Relaxed structures: F-43m LiZnP(110) on Pnma YScO3(100)

2 cells of LiZnP(110) on 1 of YScO3(100), with [001] along [001]; the film is strained by −2.0% and −4.8% in the plane and +1.7% along its normal. The learned potential PET-MAD placed the film on the substrate, for up to three pairs of terminations. DFT then relaxed up to 6 Å on each side of the interface, with the rest of the substrate held and the rest of the film rigid, and the same atoms of each slab alone.

The interface (22 Li, 42 O, 22 P, 14 Sc, 14 Y and 22 Zn atoms), relaxed in r2SCAN+rVV10:
136
Lattice="5.4169 0 0 0 7.8883 0 0 0 56" pbc="T T F"
O 3.432 0.138 7.394
O 3.432 3.809 7.393
O 0.574 1.974 7.841
Y 2.796 5.918 8.067
Sc 5.247 3.831 8.249
Sc 5.248 0.116 8.25
Y 2.654 1.975 8.404
O 4.911 5.918 8.404
O 1.573 4.487 9.349
O 1.574 7.346 9.349
O 4.4 0.506 9.998
O 4.399 3.435 9.996
O 1.989 1.973 10.671
Y 0.148 5.917 10.665
Sc 2.673 0.02 11.034
Sc 2.672 3.925 11.035
O 3.386 5.917 11.281
Y 5.303 1.973 11.425
O 1.044 4.484 12.179
O 1.046 7.349 12.18
O 3.734 0.532 12.791
O 3.734 3.413 12.791
Y 2.606 5.916 13.529
O 0.702 1.972 13.566
Sc 0 0 13.892
Sc 0 3.944 13.892
O 4.715 5.916 14.218
Y 2.811 1.972 14.256
O 1.683 4.476 14.994
O 1.683 7.357 14.994
O 4.392 0.532 15.648
O 4.392 3.413 15.648
O 2.006 1.972 16.424
Y 0.102 5.916 16.386
Sc 2.708 0 16.75
Sc 2.708 3.944 16.75
Y 5.314 1.972 17.114
O 3.41 5.916 17.076
O 1.025 4.476 17.852
O 1.025 7.357 17.852
O 3.734 0.532 18.506
O 3.734 3.413 18.506
Y 2.606 5.916 19.243
O 0.702 1.972 19.281
Sc 0 0 19.607
Sc 0 3.944 19.607
O 4.715 5.916 19.933
Y 2.811 1.972 19.971
O 1.683 4.476 20.709
O 1.683 7.357 20.709
O 4.394 0.52 21.348
O 4.393 3.423 21.347
O 2.038 1.972 22.147
Y 0.084 5.917 22.14
Sc 2.724 3.956 22.442
Sc 2.725 7.877 22.442
Y 5.32 1.972 22.78
O 3.352 5.917 22.757
O 1.054 4.428 23.535
O 1.054 7.406 23.535
O 3.752 0.521 24.216
O 3.752 3.425 24.216
O 0.599 1.973 24.891
Y 2.672 5.916 25.009
O 4.831 5.917 25.128
Sc 0.053 4.007 25.233
Sc 0.054 7.827 25.234
Y 2.64 1.973 25.512
O 1.834 4.125 26.326
O 1.835 7.709 26.326
P 4.57 1.973 27.779
Li 3.038 4.114 27.785
Li 3.038 7.72 27.785
P 4.574 5.917 28.014
Zn 0.465 3.988 28.133
Zn 0.464 7.846 28.134
Zn 3.276 1.973 29.919
P 1.915 0.013 30.011
Li 0.496 1.973 29.969
P 1.915 3.933 30.011
Zn 3.297 5.917 30.021
Li 0.524 5.917 30.056
P 4.601 1.973 32.027
Zn 0.545 0.011 32.057
Li 3.223 0.007 32.059
Zn 0.545 3.936 32.057
Li 3.223 3.939 32.059
P 4.606 5.917 32.081
P 1.896 0.001 34.099
Li 0.521 1.974 34.099
Zn 3.258 1.973 34.098
P 1.896 3.945 34.099
Li 0.521 5.919 34.099
Zn 3.258 5.917 34.098
Zn 0.55 0.001 36.143
Li 3.23 0.002 36.144
P 4.605 1.973 36.144
Zn 0.55 3.945 36.143
Li 3.23 3.946 36.144
P 4.605 5.917 36.144
P 1.896 0.001 38.189
Li 0.521 1.974 38.189
Zn 3.258 1.973 38.188
P 1.896 3.945 38.189
Li 0.521 5.919 38.189
Zn 3.258 5.917 38.188
Zn 0.55 0.001 40.233
Li 3.23 0.002 40.234
P 4.605 1.973 40.234
Zn 0.55 3.945 40.233
Li 3.23 3.946 40.234
P 4.605 5.917 40.234
P 1.896 0.001 42.279
Li 0.521 1.974 42.279
Zn 3.258 1.973 42.278
P 1.896 3.945 42.279
Li 0.521 5.919 42.279
Zn 3.258 5.917 42.278
Zn 0.542 0.002 44.304
Li 3.222 0.003 44.312
P 4.598 1.974 44.305
Zn 0.542 3.946 44.304
Li 3.222 3.948 44.312
P 4.598 5.918 44.305
Li 0.55 1.977 46.304
Li 0.55 5.921 46.304
P 1.925 0.004 46.373
Zn 3.303 1.975 46.398
P 1.925 3.948 46.373
Zn 3.303 5.919 46.398
Zn 0.211 0.006 47.986
Zn 0.211 3.951 47.986
P 4.555 1.978 48.468
P 4.555 5.922 48.468
Li 3.09 0.007 48.662
Li 3.09 3.951 48.662

The strained slab of F-43m LiZnP(110) alone (22 Li, 22 P and 22 Zn atoms), relaxed in r2SCAN+rVV10:
66
Lattice="5.4169 0 0 0 7.8883 0 0 0 34.56" pbc="T T F"
Li 3.087 0.004 6.763
Li 3.087 3.948 6.763
P 4.583 1.976 6.971
P 4.583 5.92 6.971
Zn 0.223 0.004 7.485
Zn 0.223 3.948 7.485
Zn 3.316 1.975 9.043
Zn 3.316 5.919 9.043
P 1.943 0.003 9.09
Li 0.558 1.975 9.148
P 1.943 3.947 9.09
Li 0.558 5.92 9.148
Li 3.235 0.003 11.148
Li 3.235 3.947 11.148
Zn 0.56 0.003 11.16
P 4.618 1.975 11.152
Zn 0.56 3.947 11.159
P 4.618 5.919 11.152
P 1.913 0.001 13.191
Li 0.538 1.975 13.191
Zn 3.275 1.974 13.19
P 1.913 3.945 13.191
Li 0.538 5.919 13.191
Zn 3.275 5.918 13.19
Zn 0.567 0.002 15.235
Li 3.247 0.003 15.236
P 4.622 1.973 15.236
Zn 0.567 3.946 15.235
Li 3.247 3.947 15.236
P 4.622 5.918 15.236
P 1.913 0.001 17.281
Li 0.538 1.975 17.281
Zn 3.275 1.974 17.28
P 1.913 3.945 17.281
Li 0.538 5.919 17.281
Zn 3.275 5.918 17.28
Zn 0.567 0.002 19.325
Li 3.247 0.003 19.326
P 4.622 1.973 19.326
Zn 0.567 3.946 19.325
Li 3.247 3.947 19.326
P 4.622 5.918 19.326
P 1.913 0.001 21.371
Li 0.538 1.975 21.371
Zn 3.275 1.974 21.37
P 1.913 3.945 21.371
Li 0.538 5.919 21.371
Zn 3.275 5.918 21.37
Zn 0.559 0.002 23.396
Li 3.239 0.004 23.404
P 4.615 1.975 23.397
Zn 0.559 3.946 23.396
Li 3.239 3.948 23.404
P 4.615 5.919 23.397
Li 0.567 1.978 25.396
Li 0.567 5.922 25.396
P 1.942 0.004 25.466
Zn 3.32 1.975 25.491
P 1.942 3.948 25.466
Zn 3.32 5.92 25.491
Zn 0.228 0.007 27.078
Zn 0.228 3.951 27.078
P 4.572 1.979 27.56
P 4.572 5.923 27.56
Li 3.107 0.008 27.755
Li 3.107 3.952 27.755
